Relaxed structures: Pnma TiSi(110) on R-3 CaPdF6(01-12)

3 cells of TiSi(110) on 4 of CaPdF6(01-12), with [001] along [2-1-10]; the film is strained by +2.2% and +1.4% in the plane and −0.6% along its normal. The learned potential PET-MAD placed the film on the substrate, for up to three pairs of terminations. DFT then relaxed up to 6 Å on each side of the interface, with the rest of the substrate held and the rest of the film rigid, and the same atoms of each slab alone.

The interface (20 Ca, 120 F, 20 Pd, 48 Si and 48 Ti atoms), relaxed in r2SCAN+rVV10:
256
Lattice="5.058 0 0 0 22.8171 0 0 0 44.8" pbc="T T F"
F 3.435 5.679 6.989
F 3.435 11.383 6.989
F 3.435 17.087 6.989
F 3.435 22.792 6.989
F 1.038 0.579 8.007
F 1.858 3.657 7.981
F 1.038 6.283 8.007
F 1.858 9.361 7.981
F 1.038 11.988 8.007
F 1.858 15.066 7.981
F 1.038 17.692 8.007
F 1.858 20.77 7.981
Pd 2.579 5.327 8.622
Pd 2.579 11.031 8.622
Pd 2.579 16.736 8.622
Pd 2.579 22.44 8.622
Ca 0.094 2.443 8.749
Ca 0.094 8.148 8.749
Ca 0.094 13.852 8.749
Ca 0.094 19.556 8.749
F 4.114 4.363 9.233
F 4.114 10.067 9.233
F 4.114 15.772 9.233
F 4.114 21.476 9.233
F 3.281 1.287 9.265
F 3.281 6.991 9.265
F 3.281 12.695 9.265
F 3.281 18.4 9.265
F 1.732 4.961 10.337
F 1.732 10.665 10.337
F 1.732 16.369 10.337
F 1.732 22.073 10.337
F 0.887 2.137 10.779
F 0.887 7.841 10.779
F 0.887 13.546 10.779
F 0.887 19.25 10.779
F 4.367 0.155 11.824
F 3.529 2.762 11.775
F 4.367 5.86 11.824
F 3.529 8.467 11.775
F 4.367 11.564 11.824
F 3.529 14.171 11.775
F 4.367 17.268 11.824
F 3.529 19.875 11.775
Pd 0 1.829 12.447
Ca 2.529 4.681 12.447
Pd 0 7.533 12.447
Ca 2.529 10.385 12.447
Pd 0 13.237 12.447
Ca 2.529 16.09 12.447
Pd 0 18.942 12.447
Ca 2.529 21.794 12.447
F 1.544 0.909 13.107
F 0.689 3.507 13.059
F 1.544 6.614 13.107
F 0.689 9.211 13.059
F 1.544 12.318 13.107
F 0.689 14.915 13.059
F 1.544 18.022 13.107
F 0.689 20.619 13.059
F 4.203 1.52 14.131
F 4.203 7.224 14.131
F 4.203 12.928 14.131
F 4.203 18.633 14.131
F 3.384 4.38 14.525
F 3.384 10.085 14.525
F 3.384 15.789 14.525
F 3.384 21.493 14.525
F 0.985 4.991 15.55
F 0.985 10.695 15.55
F 0.985 16.399 15.55
F 0.985 22.104 15.55
F 1.84 2.394 15.597
F 1.84 8.098 15.597
F 1.84 13.802 15.597
F 1.84 19.506 15.597
Ca 0 1.219 16.21
Pd 2.529 4.071 16.21
Ca 0 6.923 16.21
Pd 2.529 9.776 16.21
Ca 0 12.628 16.21
Pd 2.529 15.48 16.21
Ca 0 18.332 16.21
Pd 2.529 21.184 16.21
F 3.218 0.045 16.822
F 3.218 5.749 16.822
F 3.218 11.453 16.822
F 3.218 17.158 16.822
F 4.073 3.152 16.87
F 4.073 8.856 16.87
F 4.073 14.56 16.87
F 4.073 20.265 16.87
F 1.674 3.762 17.894
F 1.674 9.467 17.894
F 1.674 15.171 17.894
F 1.674 20.875 17.894
F 0.855 0.919 18.288
F 0.855 6.623 18.288
F 0.855 12.327 18.288
F 0.855 18.031 18.288
F 3.514 1.529 19.313
F 3.514 7.234 19.313
F 3.514 12.938 19.313
F 3.514 18.642 19.313
F 4.369 4.636 19.36
F 4.369 10.34 19.36
F 4.369 16.045 19.36
F 4.369 21.749 19.36
Ca 2.549 9.217 19.836
Ca 2.651 20.464 19.808
Ca 2.565 14.846 19.868
Pd 0.013 0.575 19.998
Ca 2.57 3.381 19.983
Pd 0.032 6.344 19.967
Pd 0.203 17.667 20.045
Pd 5 12.049 20.109
F 1.659 5.411 20.52
F 0.749 2.222 20.689
F 0.828 19.493 20.689
F 1.492 22.273 20.701
F 0.728 8.134 20.786
F 0.693 13.883 20.843
F 1.335 10.902 20.908
F 4.268 0.11 21.683
F 4.321 5.971 21.718
F 4.412 17.245 21.837
F 3.175 8.629 21.893
F 3.411 2.931 22.008
F 3.879 11.452 22.017
F 3.283 14.11 21.962
F 3.446 20.11 22.146
F 1.911 16.414 22.233
Pd 2.221 6.647 22.387
Pd 2.736 18.237 22.4
Ca 0.037 9.666 22.598
Ca 0.454 21.158 22.593
Ca 0.089 15.167 22.721
Pd 2.455 12.523 22.911
F 1.677 4.68 23.07
Ca 4.58 4.253 23.155
F 1.217 19.11 23.24
F 1.739 0.079 23.366
F 1.602 10.916 23.641
F 1.127 13.623 23.869
F 0.977 8.21 23.988
Ti 2.568 7.294 24.439
F 3.544 15.091 24.407
F 4.415 22.154 24.438
F 3.998 6.051 24.451
F 3.641 8.768 24.472
Pd 2.229 1.571 24.556
F 0.066 3.114 25.128
F 0.692 16.189 25.055
F 4.358 12.001 25.247
F 4.422 19.728 25.168
F 1.482 5.878 25.302
F 2.702 3.212 25.718
F 1.832 21.885 25.685
F 3.727 17.479 25.884
Ti 3.624 22.711 25.979
Si 0.436 1.794 26.092
Ti 3.835 15.598 26.164
F 2.05 19.281 26.179
F 2.115 11.728 26.31
Si 4.383 12.969 26.537
Si 1.356 15.855 26.597
Si 1.453 8.587 26.709
Si 4.348 20.331 26.659
Si 3.92 5.513 27.11
Ti 1.406 6.074 27.234
Ti 1.751 13.404 27.376
Ti 1.717 20.895 27.364
Ti 2.731 18.033 27.607
Ti 2.697 3.098 27.68
Ti 2.647 10.542 27.796
Si 0.225 3.857 28.046
Si 0.133 11.366 28.175
Si 0.231 18.842 28.167
Si 2.78 0.525 28.383
Si 2.956 7.998 28.369
Si 2.834 15.642 28.527
Ti 0.202 1.345 28.708
Ti 0.266 8.861 28.928
Ti 0.239 16.387 28.882
Ti 3.929 21.13 29.273
Ti 3.944 13.496 29.374
Ti 4.03 5.942 29.55
Si 1.31 21.953 29.683
Si 1.416 6.718 29.774
Si 1.338 14.244 29.76
Si 3.893 3.406 29.989
Si 3.852 10.993 30.047
Si 3.833 18.597 29.993
Ti 1.444 4.178 30.398
Ti 1.425 11.772 30.42
Ti 1.414 19.415 30.393
Ti 2.718 1.237 30.871
Ti 2.695 8.834 30.904
Ti 2.698 16.434 30.923
Si 0.267 1.99 31.264
Si 0.262 9.613 31.322
Si 0.254 17.226 31.299
Si 2.795 13.921 31.618
Si 2.789 21.537 31.566
Si 2.782 6.339 31.664
Ti 0.177 7.1 32.002
Ti 0.177 14.706 32.002
Ti 0.177 22.312 32.002
Ti 3.947 4.142 32.478
Ti 3.947 11.747 32.478
Ti 3.947 19.353 32.478
Si 1.329 4.907 32.884
Si 1.329 12.513 32.884
Si 1.329 20.119 32.884
Si 3.863 1.652 33.162
Si 3.863 9.258 33.162
Si 3.863 16.863 33.162
Ti 1.428 2.408 33.544
Ti 1.428 10.014 33.544
Ti 1.428 17.62 33.544
Ti 2.702 7.106 34.059
Ti 2.702 14.712 34.059
Ti 2.702 22.318 34.059
Si 0.238 0.258 34.456
Si 0.238 7.864 34.456
Si 0.238 15.47 34.456
Si 2.821 4.604 34.687
Si 2.821 12.21 34.687
Si 2.821 19.815 34.687
Ti 0.179 5.387 35.135
Ti 0.179 12.993 35.135
Ti 0.179 20.599 35.135
Ti 3.961 2.446 35.599
Ti 3.961 10.052 35.599
Ti 3.961 17.658 35.599
Si 1.364 3.205 35.953
Si 1.364 10.81 35.953
Si 1.364 18.416 35.953
Si 3.893 7.602 36.473
Si 3.893 15.208 36.473
Si 3.893 22.813 36.473
Ti 1.421 0.73 36.641
Ti 1.421 8.336 36.641
Ti 1.421 15.941 36.641
Ti 2.683 5.365 37.055
Ti 2.683 12.97 37.055
Ti 2.683 20.576 37.055
Si 0.258 6.162 37.691
Si 0.258 13.768 37.691
Si 0.258 21.373 37.691
Si 2.596 2.854 37.942
Si 2.596 10.46 37.942
Si 2.596 18.066 37.942
Ti 0.069 3.684 37.982
Ti 0.069 11.29 37.982
Ti 0.069 18.896 37.982

The strained slab of Pnma TiSi(110) alone (48 Si and 48 Ti atoms), relaxed in r2SCAN+rVV10:
96
Lattice="5.058 0 0 0 22.8171 0 0 0 25.6" pbc="T T F"
Ti 3.999 0.014 7.044
Ti 3.999 7.62 7.044
Ti 3.999 15.225 7.044
Si 1.47 0.867 7.074
Si 1.47 8.473 7.074
Si 1.47 16.078 7.074
Si 3.781 5.162 7.333
Si 3.782 12.768 7.333
Si 3.782 20.374 7.333
Ti 1.376 5.98 7.959
Ti 1.377 13.586 7.959
Ti 1.376 21.192 7.959
Ti 2.624 2.986 8.374
Ti 2.624 10.591 8.374
Ti 2.624 18.197 8.374
Si 0.164 3.739 8.553
Si 0.164 11.344 8.553
Si 0.164 18.95 8.553
Si 2.688 0.511 9.07
Si 2.688 8.117 9.07
Si 2.688 15.723 9.07
Ti 0.09 1.27 9.392
Ti 0.089 8.876 9.392
Ti 0.09 16.481 9.392
Ti 3.884 5.949 9.9
Ti 3.884 13.555 9.9
Ti 3.884 21.161 9.9
Si 1.258 6.72 10.349
Si 1.258 14.325 10.349
Si 1.258 21.931 10.349
Si 3.825 3.454 10.564
Si 3.826 11.059 10.564
Si 3.825 18.665 10.564
Ti 1.371 4.208 10.976
Ti 1.371 11.813 10.976
Ti 1.371 19.419 10.976
Ti 2.637 1.295 11.478
Ti 2.637 8.9 11.478
Ti 2.637 16.506 11.478
Si 0.197 2.058 11.853
Si 0.197 9.664 11.853
Si 0.197 17.269 11.853
Si 2.729 6.382 12.173
Si 2.729 13.988 12.173
Si 2.729 21.593 12.173
Ti 0.108 7.17 12.561
Ti 0.108 14.775 12.561
Ti 0.108 22.381 12.561
Ti 3.878 4.211 13.037
Ti 3.878 11.817 13.037
Ti 3.878 19.422 13.037
Si 1.259 4.977 13.443
Si 1.259 12.582 13.443
Si 1.259 20.188 13.443
Si 3.793 1.722 13.72
Si 3.793 9.327 13.72
Si 3.793 16.933 13.72
Ti 1.358 2.478 14.102
Ti 1.358 10.084 14.102
Ti 1.358 17.689 14.102
Ti 2.632 7.176 14.618
Ti 2.632 14.781 14.618
Ti 2.632 22.387 14.618
Si 0.169 0.328 15.014
Si 0.169 7.933 15.014
Si 0.169 15.539 15.014
Si 2.751 4.673 15.245
Si 2.751 12.279 15.245
Si 2.751 19.885 15.245
Ti 0.109 5.457 15.694
Ti 0.109 13.062 15.694
Ti 0.109 20.668 15.694
Ti 3.891 2.516 16.158
Ti 3.891 10.121 16.158
Ti 3.891 17.727 16.158
Si 1.295 3.274 16.511
Si 1.295 10.88 16.511
Si 1.295 18.485 16.511
Si 3.824 0.066 17.032
Si 3.824 7.671 17.032
Si 3.824 15.277 17.032
Ti 1.352 0.799 17.199
Ti 1.352 8.405 17.199
Ti 1.352 16.011 17.199
Ti 2.614 5.434 17.614
Ti 2.614 13.04 17.614
Ti 2.614 20.646 17.614
Si 0.189 6.231 18.249
Si 0.189 13.837 18.249
Si 0.189 21.443 18.249
Si 2.526 2.924 18.5
Ti 5.057 3.754 18.541
Si 2.526 10.529 18.5
Ti 5.057 11.36 18.541
Si 2.526 18.135 18.5
Ti 5.057 18.965 18.541

The interface (20 Ca, 120 F, 20 Pd, 48 Si and 48 Ti atoms), relaxed in r2SCAN+rVV10:
256
Lattice="5.058 0 0 0 22.8171 0 0 0 44.8" pbc="T T F"
F 3.435 5.679 6.697
F 3.435 11.383 6.697
F 3.435 17.087 6.697
F 3.435 22.792 6.697
F 1.038 0.579 7.714
F 1.858 3.657 7.689
F 1.038 6.283 7.714
F 1.858 9.361 7.689
F 1.038 11.988 7.714
F 1.858 15.066 7.689
F 1.038 17.692 7.714
F 1.858 20.77 7.689
Pd 2.579 5.327 8.33
Pd 2.579 11.031 8.33
Pd 2.579 16.736 8.33
Pd 2.579 22.44 8.33
Ca 0.094 2.443 8.457
Ca 0.094 8.148 8.457
Ca 0.094 13.852 8.457
Ca 0.094 19.556 8.457
F 4.114 4.363 8.941
F 4.114 10.067 8.941
F 4.114 15.772 8.941
F 4.114 21.476 8.941
F 3.281 1.287 8.973
F 3.281 6.991 8.973
F 3.281 12.695 8.973
F 3.281 18.4 8.973
F 1.732 4.961 10.045
F 1.732 10.665 10.045
F 1.732 16.369 10.045
F 1.732 22.073 10.045
F 0.887 2.137 10.487
F 0.887 7.841 10.487
F 0.887 13.546 10.487
F 0.887 19.25 10.487
F 4.367 0.155 11.532
F 3.529 2.762 11.482
F 4.367 5.86 11.532
F 3.529 8.467 11.482
F 4.367 11.564 11.532
F 3.529 14.171 11.482
F 4.367 17.268 11.532
F 3.529 19.875 11.482
Pd 0 1.829 12.155
Ca 2.529 4.681 12.155
Pd 0 7.533 12.155
Ca 2.529 10.385 12.155
Pd 0 13.237 12.155
Ca 2.529 16.09 12.155
Pd 0 18.942 12.155
Ca 2.529 21.794 12.155
F 1.544 0.909 12.815
F 0.689 3.507 12.767
F 1.544 6.614 12.815
F 0.689 9.211 12.767
F 1.544 12.318 12.815
F 0.689 14.915 12.767
F 1.544 18.022 12.815
F 0.689 20.619 12.767
F 4.203 1.52 13.839
F 4.203 7.224 13.839
F 4.203 12.928 13.839
F 4.203 18.633 13.839
F 3.384 4.38 14.233
F 3.384 10.085 14.233
F 3.384 15.789 14.233
F 3.384 21.493 14.233
F 1.84 2.394 15.305
F 0.985 4.991 15.258
F 1.84 8.098 15.305
F 0.985 10.695 15.258
F 1.84 13.802 15.305
F 0.985 16.399 15.258
F 1.84 19.506 15.305
F 0.985 22.104 15.258
Ca 0 1.219 15.917
Pd 2.529 4.071 15.917
Ca 0 6.923 15.917
Pd 2.529 9.776 15.917
Ca 0 12.628 15.917
Pd 2.529 15.48 15.917
Ca 0 18.332 15.917
Pd 2.529 21.184 15.917
F 3.218 0.045 16.53
F 3.218 5.749 16.53
F 3.218 11.453 16.53
F 3.218 17.158 16.53
F 4.073 3.152 16.578
F 4.073 8.856 16.578
F 4.073 14.56 16.578
F 4.073 20.265 16.578
F 1.674 3.762 17.602
F 1.674 9.467 17.602
F 1.674 15.171 17.602
F 1.674 20.875 17.602
F 0.855 0.919 17.996
F 0.855 6.623 17.996
F 0.855 12.327 17.996
F 0.855 18.031 17.996
F 3.514 1.529 19.02
F 3.514 7.234 19.02
F 3.514 12.938 19.02
F 3.514 18.642 19.02
F 4.369 4.636 19.068
F 4.369 10.34 19.068
F 4.369 16.045 19.068
F 4.369 21.749 19.068
Ca 2.637 14.9 19.587
Ca 2.557 20.509 19.573
Pd 0.005 0.592 19.684
Ca 2.542 3.457 19.698
Pd 5.034 6.329 19.672
Ca 2.546 9.134 19.735
Pd 0.021 12.017 19.657
Pd 0.129 17.836 19.785
F 1.724 11.197 20.163
F 0.724 2.246 20.293
F 0.648 8.014 20.277
F 0.711 13.692 20.298
F 1.43 5.346 20.443
F 1.538 22.427 20.365
F 1.685 16.692 20.62
F 0.903 19.866 20.888
F 4.075 6.266 21.322
F 4.237 0.162 21.376
F 4.554 11.519 21.465
F 3.04 13.555 21.474
F 4.545 17.681 21.596
F 3.406 3.589 21.677
F 2.141 9.536 21.973
Ca 1.721 11.858 22.332
Ca 0.395 21.368 22.544
Ca 0.988 16.22 22.713
F 0.816 2.954 22.823
F 3.875 15.642 22.82
Ca 4.781 4.859 22.864
F 1.637 0.311 23.001
F 3.396 20.57 22.982
F 1.198 14.024 23.07
F 1.462 6.321 23.155
Pd 3.768 13.784 23.32
Pd 2.394 2.03 23.427
Pd 1.407 8.295 23.592
F 3.431 11.915 23.845
F 2.345 17.377 24.179
F 0.84 19.34 24.175
F 3.247 3.644 24.339
F 3.958 1.256 24.404
F 1.087 10.514 24.457
F 3.804 9.345 24.643
F 4.811 17.249 24.715
F 4.327 6.056 24.866
F 0.099 21.732 24.946
Pd 3.2 19.712 24.979
F 4.759 14.029 25.103
Si 0.254 18.631 25.572
F 1.951 8.121 25.849
F 1.756 15.751 25.822
F 2.174 0.481 25.939
Ti 3.14 2.256 25.888
Si 0.401 10.939 25.937
Si 0.71 3.2 25.987
F 2.494 13.567 26.024
Ti 2.865 17.301 26.015
Ti 3.117 9.831 26.266
Ti 4.553 5.508 26.592
Ti 4.661 21.09 26.598
Ti 4.425 13.148 26.737
Si 2.103 20.06 27.012
Si 2.045 4.761 27.079
Si 2 12.135 27.081
Si 4.695 0.674 27.449
Si 4.529 7.985 27.447
Si 4.52 15.769 27.422
Ti 1.954 7.333 27.73
Ti 1.958 14.921 27.675
Ti 2.055 22.624 27.801
Ti 0.642 18.011 28.131
Ti 0.63 10.117 28.407
Ti 0.733 2.757 28.477
Si 3.169 1.98 28.687
Si 3.061 17.152 28.662
Si 3.098 9.409 28.77
Si 0.616 12.751 28.938
Si 0.606 20.483 28.931
Si 0.613 5.251 28.987
Ti 3.232 4.461 29.443
Ti 3.192 11.982 29.363
Ti 3.205 19.683 29.391
Ti 4.468 7.369 29.95
Ti 4.466 14.98 29.867
Ti 4.483 22.627 29.908
Si 2.021 14.212 30.245
Si 2.034 6.622 30.284
Si 2.042 21.834 30.284
Si 4.568 17.53 30.511
Si 4.569 2.302 30.61
Si 4.544 9.88 30.61
Ti 1.954 1.528 30.985
Ti 1.925 9.128 31.014
Ti 1.947 16.751 30.965
Ti 0.669 4.467 31.457
Ti 0.669 12.072 31.457
Ti 0.669 19.678 31.457
Si 3.111 3.701 31.863
Si 3.111 11.307 31.863
Si 3.111 18.913 31.863
Si 0.583 6.982 32.15
Si 0.583 14.588 32.15
Si 0.583 22.193 32.15
Ti 3.201 6.216 32.557
Ti 3.201 13.822 32.557
Ti 3.201 21.427 32.557
Ti 4.479 1.53 33.013
Ti 4.479 9.136 33.013
Ti 4.479 16.742 33.013
Si 2.052 0.76 33.426
Si 2.052 8.366 33.426
Si 2.052 15.971 33.426
Si 4.596 4.026 33.693
Si 4.596 11.632 33.693
Si 4.596 19.238 33.693
Ti 1.965 3.243 34.151
Ti 1.965 10.849 34.151
Ti 1.965 18.454 34.151
Ti 0.683 6.193 34.591
Ti 0.683 13.798 34.591
Ti 0.683 21.404 34.591
Si 3.154 5.426 34.956
Si 3.154 13.032 34.956
Si 3.154 20.638 34.956
Si 0.579 1.11 35.274
Si 0.579 8.716 35.274
Si 0.579 16.322 35.274
Ti 3.197 0.314 35.682
Ti 3.197 7.919 35.682
Ti 3.197 15.525 35.682
Ti 4.437 3.229 36.075
Ti 4.437 10.835 36.075
Ti 4.437 18.441 36.075
Si 1.942 2.458 36.735
Si 1.942 10.064 36.735
Si 1.942 17.67 36.735
Si 4.494 5.629 36.997
Si 4.494 13.234 36.997
Si 4.494 20.84 36.997
Ti 1.923 5.022 37.067
Ti 1.923 12.628 37.067
Ti 1.923 20.234 37.067
Ti 0.678 0.169 37.572
Ti 0.678 7.774 37.572
Ti 0.678 15.38 37.572
Si 3.176 7.164 38.181
Si 3.176 14.77 38.181
Si 3.176 22.376 38.181

The strained slab of Pnma TiSi(110) alone (48 Si and 48 Ti atoms), relaxed in r2SCAN+rVV10:
96
Lattice="5.058 0 0 0 22.8171 0 0 0 25.6" pbc="T T F"
Si 0.651 3.393 6.604
Si 0.651 10.998 6.604
Si 0.651 18.604 6.604
Ti 3.245 2.757 7.207
Ti 3.245 10.362 7.207
Ti 3.245 17.968 7.207
Ti 4.46 5.519 7.706
Ti 4.46 13.124 7.706
Ti 4.46 20.73 7.706
Si 1.991 4.915 7.77
Si 1.99 12.52 7.77
Si 1.99 20.126 7.77
Si 4.51 0.471 8.056
Si 4.51 8.077 8.056
Si 4.51 15.682 8.056
Ti 1.946 7.299 8.705
Ti 1.946 14.904 8.705
Ti 1.946 22.51 8.705
Ti 0.695 2.62 9.086
Ti 0.695 10.226 9.086
Ti 0.695 17.832 9.086
Si 3.13 1.824 9.512
Si 3.13 9.43 9.512
Si 3.13 17.036 9.512
Si 0.646 5.127 9.825
Si 0.646 12.733 9.825
Si 0.646 20.338 9.825
Ti 3.239 4.358 10.182
Ti 3.239 11.964 10.182
Ti 3.239 19.569 10.182
Ti 4.506 7.307 10.649
Ti 4.506 14.912 10.649
Ti 4.506 22.518 10.649
Si 2.073 6.522 11.109
Si 2.073 14.127 11.109
Si 2.073 21.733 11.109
Si 4.59 2.209 11.358
Si 4.59 9.815 11.358
Si 4.59 17.42 11.358
Ti 1.967 1.434 11.774
Ti 1.967 9.04 11.774
Ti 1.967 16.645 11.774
Ti 0.682 4.371 12.251
Ti 0.682 11.977 12.251
Ti 0.682 19.583 12.251
Si 3.124 3.606 12.658
Si 3.124 11.211 12.658
Si 3.124 18.817 12.658
Si 0.597 6.886 12.944
Si 0.597 14.492 12.944
Si 0.597 22.098 12.944
Ti 3.214 6.12 13.351
Ti 3.214 13.726 13.351
Ti 3.214 21.332 13.351
Ti 4.492 1.435 13.807
Ti 4.492 9.041 13.807
Ti 4.492 16.646 13.807
Si 2.066 0.664 14.22
Si 2.066 8.27 14.22
Si 2.066 15.876 14.22
Si 4.61 3.931 14.487
Si 4.61 11.536 14.487
Si 4.61 19.142 14.487
Ti 1.978 3.147 14.945
Ti 1.978 10.753 14.945
Ti 1.978 18.359 14.945
Ti 0.697 6.097 15.385
Ti 0.697 13.703 15.385
Ti 0.697 21.309 15.385
Si 3.167 5.331 15.75
Si 3.167 12.937 15.75
Si 3.167 20.542 15.75
Si 0.592 1.015 16.068
Si 0.592 8.62 16.068
Si 0.592 16.226 16.068
Ti 3.21 0.218 16.476
Ti 3.21 7.824 16.476
Ti 3.21 15.429 16.476
Ti 4.45 3.134 16.869
Ti 4.45 10.739 16.869
Ti 4.45 18.345 16.869
Si 1.955 2.363 17.529
Si 1.955 9.969 17.529
Si 1.955 17.574 17.529
Si 4.508 5.533 17.791
Si 4.508 13.139 17.791
Si 4.508 20.745 17.791
Ti 1.937 4.927 17.861
Ti 1.937 12.532 17.861
Ti 1.937 20.138 17.861
Ti 0.691 0.073 18.366
Ti 0.691 7.679 18.366
Ti 0.691 15.284 18.366
Si 3.189 7.069 18.975
Si 3.189 14.675 18.975
Si 3.189 22.28 18.975
